Relaxed structures: P-1 CaGe2O5(10-1) on C2/m Y2Si2O7(110)

2 cells of CaGe2O5(10-1) on 3 of Y2Si2O7(110), with [010] along [1-10]; the film is strained by +3.2% and −1.6% in the plane and −1.2% along its normal. The learned potential PET-MAD placed the film on the substrate, for up to three pairs of terminations. DFT then relaxed up to 6 Å on each side of the interface, with the rest of the substrate held and the rest of the film rigid, and the same atoms of each slab alone.

The interface (16 Ca, 32 Ge, 164 O, 24 Si and 24 Y atoms), relaxed in r2SCAN+rVV10:
260
Lattice="-0.6992 5.6056 0 -14.1532 0 0 0 0 53.76" pbc="T T F"
O -9.827 2.728 6.97
O -5.109 2.728 6.97
O -0.392 2.728 6.97
O -11.315 0.401 7.231
O -6.598 0.401 7.231
O -1.88 0.401 7.231
Y -13.017 4.125 7.582
Y -8.299 4.125 7.582
Y -3.581 4.125 7.582
Si -10.653 1.703 7.914
Si -5.935 1.703 7.914
Si -1.217 1.703 7.914
O -11.786 2.684 8.642
O -7.068 2.684 8.642
O -2.35 2.684 8.642
O -9.7 1.182 9.171
O -4.983 1.182 9.171
O -0.265 1.182 9.171
O -13.711 4.527 9.583
O -8.994 4.527 9.583
O -4.276 4.527 9.583
Si -13.89 0.114 10.291
Si -9.172 0.114 10.291
Si -4.455 0.114 10.291
Y -12.261 3.091 10.785
Y -7.544 3.091 10.785
Y -2.826 3.091 10.785
O -11.111 5.031 11.083
O -6.393 5.031 11.083
O -1.676 5.031 11.083
O -12.974 1.02 11.291
O -8.256 1.02 11.291
O -3.538 1.02 11.291
O -10.813 2.363 12.435
O -6.095 2.363 12.435
O -1.378 2.363 12.435
O -13.407 4.017 12.464
O -8.689 4.017 12.464
O -3.971 4.017 12.464
Y -11.533 0.287 12.863
Y -6.815 0.287 12.863
Y -2.098 0.287 12.863
Si -9.889 3.362 13.336
Si -5.171 3.362 13.336
Si -0.453 3.362 13.336
O -10.813 4.506 14.044
O -6.095 4.506 14.044
O -1.378 4.506 14.044
O -13.892 2.48 14.511
O -9.174 2.48 14.511
O -4.457 2.48 14.511
O -12.253 0.454 14.977
O -7.535 0.454 14.977
O -2.818 0.454 14.977
Si -13.177 1.598 15.685
Si -8.46 1.598 15.685
Si -3.742 1.598 15.685
Y -11.533 4.674 16.158
Y -6.815 4.674 16.158
Y -2.098 4.674 16.158
O -9.659 0.944 16.557
O -4.942 0.944 16.557
O -0.224 0.944 16.557
O -12.253 2.597 16.586
O -7.535 2.597 16.586
O -2.818 2.597 16.586
O -10.114 3.926 17.818
O -5.396 3.926 17.818
O -0.678 3.926 17.818
O -12.708 5.58 17.848
O -7.99 5.58 17.848
O -3.272 5.58 17.848
Y -10.834 1.849 18.246
Y -6.116 1.849 18.246
Y -1.398 1.849 18.246
Si -13.907 4.925 18.719
Si -9.19 4.925 18.719
Si -4.472 4.925 18.719
O -14.132 0.463 19.427
O -9.415 0.463 19.427
O -4.697 0.463 19.427
O -13.193 4.043 19.894
O -8.475 4.043 19.894
O -3.757 4.043 19.894
O -11.554 2.017 20.36
O -6.836 2.017 20.36
O -2.119 2.017 20.36
Si -12.478 3.161 21.069
Si -7.76 3.161 21.069
Si -3.043 3.161 21.069
Y -10.135 0.631 21.541
Y -5.417 0.631 21.541
Y -0.699 0.631 21.541
O -13.678 2.506 21.94
O -8.96 2.506 21.94
O -4.242 2.506 21.94
O -11.554 4.16 21.969
O -6.836 4.16 21.969
O -2.119 4.16 21.969
O -9.328 5.57 22.867
O -4.721 5.493 23.112
O -14.046 5.464 23.348
O -1.839 1.43 23.38
O -11.172 1.466 23.394
O -6.545 1.546 23.371
Y -9.992 3.523 23.49
Y -5.333 3.419 23.672
Y -0.726 3.395 23.739
Si -7.829 0.799 24.017
Si -3.082 0.718 24.165
Si -12.454 0.915 24.197
O -8.76 1.88 24.834
O -13.322 2.158 24.767
O -8.082 5.024 24.83
O -3.969 1.834 24.969
O -3.209 5.029 25.066
O -10.684 4.195 25.394
O -11.986 0.291 25.747
O -6.004 3.903 25.844
O -1.074 3.651 25.929
Si -7.31 4.798 26.265
Si -2.316 4.604 26.417
Si -11.519 4.989 26.538
Y -9.807 2.537 26.664
O -6.423 0.688 26.828
Y -13.708 1.829 26.959
Y -4.979 2.376 26.998
O -1.132 0.372 27.111
O -8.286 3.911 27.257
O -9.926 0.463 27.384
O -3.209 3.689 27.442
O -11.854 3.671 27.468
O -12.791 0.438 28.681
Ca -7.885 0.277 28.776
O -14.034 2.661 28.947
O -5.768 2.562 29.02
O -6.522 5.091 29.138
Ca -1.984 3.443 29.353
Ca -12.508 4.176 29.659
Ge -13.857 1.086 29.93
Ge -6.923 3.596 29.964
O -8.602 4.299 30.429
O -1.36 1.499 30.474
Ca -5.134 0.968 30.567
O -7.491 1.824 30.598
O -0.635 4.813 30.595
O -10.976 5.529 30.935
O -3.515 2.633 31.031
O -10.655 2.859 31.028
O -3.824 5.497 31.19
O -12.874 1.468 31.399
O -6.111 4.02 31.569
Ge -11.11 1.298 31.661
Ge -4.359 3.965 31.794
Ge -9.762 4.276 31.891
Ge -2.245 1.412 32.041
Ge -0.74 4.531 32.331
Ge -7.58 1.676 32.351
O -8.137 0.075 32.77
O -1.376 2.943 32.759
O -5.878 1.484 32.887
O -13.261 4.345 32.912
O -1.028 0.236 32.99
O -8.534 2.997 32.966
O -11.139 1.095 33.409
O -10.744 4.132 33.447
O -3.319 1.304 33.485
O -4.351 3.828 33.518
Ca -13.571 1.96 33.748
Ca -6.943 4.709 33.771
Ge -4.705 2.17 34.346
Ge -12.124 4.997 34.293
Ca -9.946 2.45 34.872
Ca -3.219 5.253 34.872
O -12.83 0.249 35.122
O -6.103 3.052 35.122
O -4.918 0.502 35.192
O -12.345 3.305 35.192
O -0.967 1.319 35.623
O -8.393 4.121 35.623
O -7.994 1.417 35.75
O -1.267 4.22 35.75
O -10.315 0.041 35.795
O -3.588 2.844 35.795
Ge -1.891 2.665 36.261
Ge -9.317 5.467 36.261
Ge -13.881 0.096 36.601
Ge -7.154 2.899 36.601
Ge -4.991 0.331 36.942
Ge -12.417 3.134 36.942
O -3.294 0.151 37.411
O -10.72 2.954 37.411
O -13.044 1.581 37.456
O -6.317 4.384 37.456
O -5.914 1.677 37.578
O -13.341 4.48 37.578
O -1.963 2.494 38.011
O -9.389 5.296 38.011
O -8.205 2.75 38.08
O -1.478 5.552 38.08
Ca -11.087 0.545 38.327
Ca -4.361 3.348 38.327
Ge -2.19 0.791 38.887
Ge -9.616 3.594 38.887
Ca -7.445 1.038 39.442
Ca -0.718 3.84 39.442
O -3.602 1.639 39.692
O -11.028 4.442 39.692
O -9.844 1.892 39.762
O -3.116 4.695 39.762
O -5.892 2.709 40.193
O -13.318 5.511 40.193
O -5.492 0.004 40.32
O -12.919 2.807 40.32
O -1.087 1.431 40.364
O -8.513 4.234 40.364
Ge -13.543 1.252 40.831
Ge -6.816 4.055 40.831
Ge -4.653 1.486 41.171
Ge -12.079 4.289 41.171
Ge -9.916 1.721 41.512
Ge -3.189 4.524 41.512
O -8.203 1.536 41.927
O -1.476 4.338 41.927
O -10.54 0.179 42.057
O -3.813 2.982 42.057
O -3.379 0.273 42.181
O -10.805 3.076 42.181
O -13.628 1.107 42.561
O -5.694 1.254 42.636
O -6.901 3.91 42.561
O -13.121 4.056 42.636
Ca -1.797 2.002 42.824
Ca -9.223 4.805 42.824
Ge -7.097 2.184 43.385
Ge -14.523 4.987 43.385
O -1.226 0.244 44.154
Ca -12.168 2.27 44.188
O -8.652 3.047 44.154
Ca -5.441 5.073 44.188
O -7.488 0.625 44.375
O -0.761 3.428 44.375
O -12.767 0.096 44.679
O -6.04 2.899 44.679
O -3.408 1.136 45.266
O -10.834 3.938 45.266
Ge -1.741 0.603 45.798
Ge -4.726 2.346 45.774
Ge -9.167 3.405 45.798
Ge -12.152 5.149 45.774
O -10.75 1.078 45.889
O -4.023 3.881 45.889
Ge -7.46 0.836 46.141
Ge -0.733 3.639 46.141
O -5.733 1.058 46.556
O -13.159 3.86 46.556
O -1.163 2.029 46.681
O -8.589 4.831 46.681
O -8.398 2.167 46.795
O -1.671 4.97 46.795

The strained slab of P-1 CaGe2O5(10-1) alone (16 Ca, 32 Ge and 80 O atoms), relaxed in r2SCAN+rVV10:
128
Lattice="-0.6992 5.6056 0 -14.1532 0 0 0 0 32" pbc="T T F"
O -6.602 2.532 6.953
O -14.024 5.331 6.954
O -13.505 2.497 7.225
O -6.776 5.305 7.226
Ca -8.035 0.686 7.299
Ca -1.307 3.486 7.301
Ge -13.796 0.973 8.06
Ge -7.069 3.781 8.059
Ca -5.21 1.227 8.567
Ca -12.635 4.022 8.567
O -1.247 1.542 8.69
O -8.673 4.346 8.689
O -7.491 1.766 9.05
O -0.764 4.571 9.051
O -3.464 2.734 9.204
O -10.892 5.534 9.204
O -3.224 0.044 9.371
O -10.646 2.844 9.371
O -12.797 1.227 9.59
O -6.07 4.025 9.589
Ge -11.062 1.257 9.957
Ge -4.335 4.062 9.957
Ge -2.271 1.451 10.233
Ge -9.697 4.253 10.233
Ge -7.556 1.635 10.746
Ge -0.829 4.438 10.746
O -8.127 0.032 11.178
O -5.847 1.481 11.188
O -1.399 2.835 11.177
O -13.273 4.285 11.187
O -1.089 0.199 11.286
O -8.514 3.001 11.286
O -11.135 1.059 11.695
O -3.338 1.297 11.713
O -4.409 3.863 11.694
O -10.765 4.098 11.713
Ca -13.582 1.885 12.016
Ca -6.856 4.687 12.016
Ge -4.699 2.16 12.576
Ge -12.125 4.963 12.577
Ca -9.945 2.433 13.135
Ca -3.218 5.236 13.135
O -12.829 0.232 13.385
O -6.102 3.035 13.385
O -4.918 0.485 13.456
O -12.344 3.288 13.456
O -0.966 1.302 13.886
O -8.392 4.104 13.886
O -7.993 1.4 14.013
O -1.266 4.203 14.013
O -10.314 0.024 14.058
O -3.587 2.827 14.058
Ge -1.89 2.648 14.524
Ge -9.316 5.45 14.524
Ge -13.88 0.079 14.864
Ge -7.153 2.882 14.864
Ge -4.99 0.314 15.205
Ge -12.416 3.117 15.205
O -3.293 0.134 15.674
O -13.043 1.564 15.719
O -10.719 2.937 15.674
O -6.316 4.367 15.719
O -5.914 1.661 15.841
O -13.34 4.463 15.841
O -1.962 2.477 16.274
O -8.204 2.733 16.343
O -9.388 5.279 16.274
O -1.477 5.535 16.343
Ca -11.087 0.528 16.59
Ca -4.36 3.331 16.59
Ge -2.189 0.774 17.15
Ge -9.615 3.577 17.15
Ca -7.444 1.021 17.705
Ca -0.717 3.823 17.705
O -3.601 1.622 17.955
O -9.843 1.875 18.025
O -11.027 4.425 17.955
O -3.116 4.678 18.025
O -5.891 2.692 18.456
O -13.317 5.494 18.456
O -1.086 1.414 18.628
O -12.918 2.79 18.583
O -8.512 4.217 18.628
O -6.191 5.593 18.583
Ge -13.542 1.235 19.094
Ge -6.815 4.038 19.094
Ge -4.652 1.469 19.434
Ge -12.078 4.272 19.434
Ge -9.915 1.704 19.775
Ge -3.188 4.507 19.775
O -8.202 1.519 20.191
O -1.475 4.321 20.191
O -10.54 0.163 20.32
O -3.813 2.965 20.32
O -3.378 0.256 20.444
O -10.805 3.059 20.444
O -13.628 1.09 20.824
O -6.901 3.893 20.824
O -5.694 1.237 20.899
O -13.12 4.039 20.899
Ca -1.796 1.985 21.087
Ca -9.222 4.788 21.087
Ge -7.096 2.167 21.648
Ge -14.522 4.97 21.648
O -1.226 0.228 22.417
O -8.652 3.03 22.417
Ca -12.167 2.253 22.451
Ca -5.44 5.056 22.451
O -7.487 0.608 22.638
O -0.76 3.411 22.638
O -12.767 0.079 22.942
O -6.04 2.882 22.942
O -3.407 1.119 23.529
O -10.834 3.921 23.529
Ge -4.725 2.329 24.037
Ge -12.151 5.132 24.037
Ge -1.74 0.586 24.062
Ge -9.166 3.388 24.062
O -10.749 1.061 24.152
O -4.022 3.864 24.152
Ge -7.459 0.819 24.404
Ge -0.732 3.622 24.404
O -5.732 1.04 24.819
O -13.158 3.843 24.819
O -1.162 2.012 24.945
O -8.589 4.814 24.945
O -8.397 2.15 25.059
O -1.67 4.952 25.059

The interface (16 Ca, 32 Ge, 164 O, 24 Si and 24 Y atoms), relaxed in r2SCAN+rVV10:
260
Lattice="-0.6992 5.6056 0 -14.1532 0 0 0 0 53.76" pbc="T T F"
O -9.827 2.728 7.214
O -5.109 2.728 7.214
O -0.392 2.728 7.214
O -11.315 0.401 7.475
O -6.598 0.401 7.475
O -1.88 0.401 7.475
Y -13.017 4.125 7.826
Y -8.299 4.125 7.826
Y -3.581 4.125 7.826
Si -10.653 1.703 8.158
Si -5.935 1.703 8.158
Si -1.217 1.703 8.158
O -11.786 2.684 8.886
O -7.068 2.684 8.886
O -2.35 2.684 8.886
O -9.7 1.182 9.415
O -4.983 1.182 9.415
O -0.265 1.182 9.415
O -13.711 4.527 9.827
O -8.994 4.527 9.827
O -4.276 4.527 9.827
Si -13.89 0.114 10.534
Si -9.172 0.114 10.534
Si -4.455 0.114 10.534
Y -12.261 3.091 11.029
Y -7.544 3.091 11.029
Y -2.826 3.091 11.029
O -11.111 5.031 11.327
O -6.393 5.031 11.327
O -1.676 5.031 11.327
O -12.974 1.02 11.534
O -8.256 1.02 11.534
O -3.538 1.02 11.534
O -10.813 2.363 12.679
O -6.095 2.363 12.679
O -1.378 2.363 12.679
O -13.407 4.017 12.708
O -8.689 4.017 12.708
O -3.971 4.017 12.708
Y -11.533 0.287 13.107
Y -6.815 0.287 13.107
Y -2.098 0.287 13.107
Si -9.889 3.362 13.58
Si -5.171 3.362 13.58
Si -0.453 3.362 13.58
O -10.813 4.506 14.288
O -6.095 4.506 14.288
O -1.378 4.506 14.288
O -13.892 2.48 14.754
O -9.174 2.48 14.754
O -4.457 2.48 14.754
O -12.253 0.454 15.221
O -7.535 0.454 15.221
O -2.818 0.454 15.221
Si -13.177 1.598 15.929
Si -8.46 1.598 15.929
Si -3.742 1.598 15.929
Y -11.533 4.674 16.402
Y -6.815 4.674 16.402
Y -2.098 4.674 16.402
O -9.659 0.944 16.8
O -4.942 0.944 16.8
O -0.224 0.944 16.8
O -12.253 2.597 16.83
O -7.535 2.597 16.83
O -2.818 2.597 16.83
O -10.114 3.926 18.062
O -5.396 3.926 18.062
O -0.678 3.926 18.062
O -12.708 5.58 18.092
O -7.99 5.58 18.092
O -3.272 5.58 18.092
Y -10.834 1.849 18.49
Y -6.116 1.849 18.49
Y -1.398 1.849 18.49
Si -13.907 4.925 18.963
Si -9.19 4.925 18.963
Si -4.472 4.925 18.963
O -14.132 0.463 19.671
O -9.415 0.463 19.671
O -4.697 0.463 19.671
O -13.193 4.043 20.138
O -8.475 4.043 20.138
O -3.757 4.043 20.138
O -11.554 2.017 20.604
O -6.836 2.017 20.604
O -2.119 2.017 20.604
Si -12.478 3.161 21.312
Si -7.76 3.161 21.312
Si -3.043 3.161 21.312
Y -10.135 0.631 21.785
Y -5.417 0.631 21.785
Y -0.699 0.631 21.785
O -13.678 2.506 22.184
O -8.96 2.506 22.184
O -4.242 2.506 22.184
O -11.554 4.16 22.213
O -6.836 4.16 22.213
O -2.119 4.16 22.213
O -4.709 5.521 23.303
O -9.315 5.505 23.357
O -6.577 1.581 23.548
O -14.124 5.508 23.466
O -11.245 1.459 23.614
O -1.848 1.474 23.562
Y -10.074 3.467 23.806
Y -5.324 3.425 23.892
Y -0.716 3.42 23.851
Si -3.12 0.814 24.334
Si -12.53 0.876 24.421
Si -7.78 0.874 24.384
O -13.37 2.141 25.011
O -3.973 1.935 25.138
O -8.804 1.956 25.066
O -3.36 5.234 25.369
O -7.736 5.579 25.558
O -10.458 4.347 25.825
O -12.772 5.587 25.753
O -1.342 3.741 25.944
O -5.919 3.643 25.98
Si -2.383 4.813 26.603
Si -7.002 4.638 26.675
Si -11.693 4.868 26.762
Y -9.864 2.484 26.985
Y -14.129 2.483 27.086
O -0.901 0.479 27.178
Y -4.808 2.176 27.289
O -8.044 3.601 27.351
O -12.075 3.435 27.451
O -3.285 3.95 27.676
O -6.096 5.568 27.698
O -10.588 0.446 27.854
O -6.702 1.759 28.714
O -14.246 4.261 28.788
O -13.728 1.712 29.061
O -9.531 2.428 29.124
Ge -0.255 0.1 29.45
O -4.266 2.379 29.386
Ge -7.834 2.964 29.361
O -2.027 0.103 29.528
O -7.892 4.702 29.517
Ge -5.915 0.286 29.631
Ge -3.579 4.043 29.594
Ge -10.521 0.804 29.803
Ge -13.009 3.296 29.922
O -11.875 4.709 30.136
O -5.089 4.968 30.208
O -11.658 2.024 30.486
O -2.334 3.382 30.703
O -9.118 0.436 30.782
O -7.746 2.838 31.142
O -14.116 0.011 31.182
O -6.269 0.719 31.337
Ca -2.992 1.216 31.378
O -13.863 3.206 31.43
Ca -10.102 3.787 31.447
Ge -7.951 1.255 32.076
Ge -1.258 4.079 32.088
Ca -6.476 4.289 32.505
Ca -13.235 1.44 32.688
O -2.664 5.012 32.805
O -9.367 2.114 32.859
O -1.512 2.359 32.899
O -8.77 5.146 32.89
O -4.272 0.364 33.305
O -11.654 3.169 33.301
O -11.258 0.444 33.448
O -4.527 3.254 33.405
O -6.891 1.942 33.568
O -14.32 4.685 33.606
Ge -5.181 1.717 33.967
Ge -12.591 4.502 33.966
Ge -10.415 1.971 34.3
Ge -3.687 4.774 34.3
Ge -1.525 2.206 34.641
Ge -8.951 5.009 34.641
O -13.98 2.026 35.111
O -7.254 4.829 35.111
O -2.152 0.653 35.155
O -9.578 3.456 35.155
O -9.175 0.75 35.277
O -2.448 3.552 35.277
O -5.223 1.566 35.71
O -12.65 4.368 35.71
O -11.466 1.822 35.779
O -4.739 4.625 35.779
Ca -7.621 2.42 36.027
Ca -0.894 5.223 36.027
Ge -12.877 2.666 36.586
Ge -6.15 5.469 36.586
Ca -10.706 0.11 37.141
Ca -3.979 2.913 37.141
O -6.862 0.711 37.392
O -14.289 3.514 37.392
O -13.104 0.964 37.462
O -6.377 3.767 37.462
O -9.153 1.781 37.892
O -2.426 4.583 37.892
O -2.026 1.879 38.019
O -9.453 4.682 38.019
O -4.348 0.503 38.064
O -11.774 3.306 38.064
Ge -2.65 0.324 38.53
Ge -10.076 3.127 38.53
Ge -7.913 0.558 38.87
Ge -1.186 3.361 38.87
Ge -13.177 0.793 39.211
Ge -6.45 3.596 39.211
O -11.479 0.613 39.68
O -7.077 2.043 39.725
O -4.753 3.416 39.68
O -14.503 4.846 39.725
O -14.1 2.14 39.847
O -7.373 4.942 39.847
O -2.722 0.153 40.28
O -8.965 0.409 40.349
O -10.149 2.956 40.28
O -2.238 3.212 40.349
Ca -5.12 1.008 40.597
Ca -12.546 3.81 40.597
Ge -10.376 1.253 41.156
Ge -3.649 4.056 41.156
Ca -1.477 1.517 41.71
Ca -8.903 4.32 41.71
O -11.749 2.137 41.993
O -3.957 2.387 42.028
O -5.023 4.94 41.993
O -11.383 5.19 42.028
O -6.576 0.437 42.452
O -14.002 3.24 42.452
O -13.689 0.559 42.621
O -9.24 1.895 42.595
O -6.962 3.362 42.621
O -2.513 4.697 42.595
Ge -7.543 1.765 43.075
Ge -0.816 4.568 43.075
Ge -12.812 2.032 43.461
Ge -6.085 4.835 43.461
Ge -3.967 2.201 43.769
Ge -11.393 5.004 43.769
O -2.216 1.987 44.022
O -9.642 4.79 44.022
O -4.476 0.643 44.36
O -11.902 3.446 44.36
O -11.609 0.722 44.502
O -4.882 3.525 44.502
O -7.61 1.578 44.798
O -0.884 4.381 44.798
O -13.835 1.978 44.984
O -7.107 4.78 44.984
Ca -9.895 2.302 45.251
Ca -3.168 5.105 45.251
Ge -1.382 2.418 45.619
Ge -8.808 5.221 45.619
Ca -13.396 0.173 46.169
Ca -6.669 2.976 46.169
O -9.261 0.574 46.467
O -2.534 3.376 46.467
O -1.291 0.909 46.553
O -8.718 3.712 46.553

The strained slab of P-1 CaGe2O5(10-1) alone (16 Ca, 32 Ge and 80 O atoms), relaxed in r2SCAN+rVV10:
128
Lattice="-0.6992 5.6056 0 -14.1532 0 0 0 0 32" pbc="T T F"
O -6.629 1.182 7.057
O -14.195 4.88 7.056
O -7.356 4.047 7.185
O -9.443 1.973 7.299
O -13.862 2.155 7.298
O -1.984 0.178 7.515
Ge -7.739 2.396 7.671
O -4.144 2.684 7.745
Ge -0.256 0.549 7.822
Ge -13.318 3.703 8.036
Ge -3.499 4.216 8.037
O -11.699 4.596 8.026
Ge -6.696 5.463 8.03
Ge -10.426 0.749 8.28
O -4.982 5.249 8.498
O -11.595 1.768 9.019
O -2.179 3.589 9.098
O -9.052 0.186 9.209
O -7.7 2.63 9.435
O -0.229 0.357 9.568
Ca -2.97 1.44 9.577
O -6.469 0.246 9.679
O -13.725 3.621 9.742
Ca -10.214 3.594 9.76
Ge -7.986 1.082 10.466
Ge -1.225 4.252 10.508
Ca -13.155 1.619 10.923
Ca -6.554 4.138 11.061
O -9.328 2.068 11.245
O -2.688 5.054 11.219
O -1.412 2.472 11.288
O -8.844 5.02 11.315
O -4.301 0.288 11.681
O -11.626 3.237 11.703
O -11.26 0.503 11.845
O -4.513 3.2 11.805
O -6.848 1.819 11.884
O -14.303 4.82 11.986
Ge -5.145 1.653 12.359
Ge -12.582 4.568 12.365
Ge -10.411 1.975 12.697
Ge -3.684 4.777 12.697
Ge -1.521 2.21 13.037
Ge -8.947 5.012 13.037
O -13.977 2.029 13.507
O -7.25 4.832 13.507
O -2.148 0.656 13.551
O -9.574 3.459 13.551
O -9.172 0.753 13.674
O -2.445 3.556 13.674
O -5.22 1.569 14.107
O -12.646 4.372 14.107
O -11.462 1.825 14.175
O -4.735 4.628 14.175
Ca -7.618 2.424 14.423
Ca -0.891 5.226 14.423
Ge -12.873 2.669 14.983
Ge -6.146 5.472 14.983
Ca -10.702 0.113 15.537
Ca -3.975 2.916 15.537
O -6.859 0.714 15.788
O -14.285 3.517 15.788
O -13.101 0.968 15.858
O -6.374 3.771 15.858
O -9.149 1.784 16.288
O -2.422 4.587 16.288
O -2.023 1.883 16.415
O -9.449 4.685 16.415
O -4.344 0.506 16.46
O -11.77 3.309 16.46
Ge -2.647 0.327 16.926
Ge -10.073 3.13 16.926
Ge -7.91 0.562 17.267
Ge -1.183 3.365 17.267
Ge -13.173 0.797 17.607
Ge -6.446 3.6 17.607
O -11.476 0.616 18.077
O -7.073 2.046 18.121
O -4.749 3.419 18.077
O -14.499 4.849 18.121
O -14.097 2.143 18.244
O -7.37 4.946 18.244
O -2.719 0.156 18.677
O -8.961 0.412 18.745
O -10.145 2.959 18.677
O -2.234 3.215 18.745
Ca -5.117 1.011 18.993
Ca -12.543 3.814 18.993
Ge -10.372 1.256 19.553
Ge -3.645 4.059 19.553
Ca -1.473 1.52 20.107
Ca -8.9 4.323 20.107
O -11.746 2.141 20.389
O -3.954 2.391 20.424
O -5.019 4.943 20.389
O -11.38 5.194 20.424
O -6.572 0.441 20.848
O -13.999 3.244 20.848
O -13.685 0.563 21.017
O -9.236 1.898 20.991
O -6.958 3.365 21.017
O -2.509 4.701 20.991
Ge -7.539 1.768 21.471
Ge -0.812 4.571 21.471
Ge -12.809 2.035 21.858
Ge -6.082 4.838 21.858
Ge -3.963 2.204 22.166
Ge -11.389 5.007 22.166
O -2.212 1.99 22.419
O -9.639 4.793 22.419
O -4.473 0.646 22.757
O -11.899 3.449 22.757
O -11.605 0.726 22.898
O -4.878 3.528 22.898
O -7.607 1.581 23.195
O -0.88 4.384 23.195
O -13.831 1.981 23.38
O -7.104 4.784 23.38
Ca -9.891 2.305 23.647
Ca -3.164 5.108 23.647
Ge -1.378 2.421 24.015
Ge -8.804 5.224 24.015
Ca -13.392 0.177 24.566
Ca -6.665 2.979 24.566
O -9.257 0.577 24.864
O -1.288 0.913 24.949
O -2.53 3.38 24.864
O -8.714 3.716 24.949
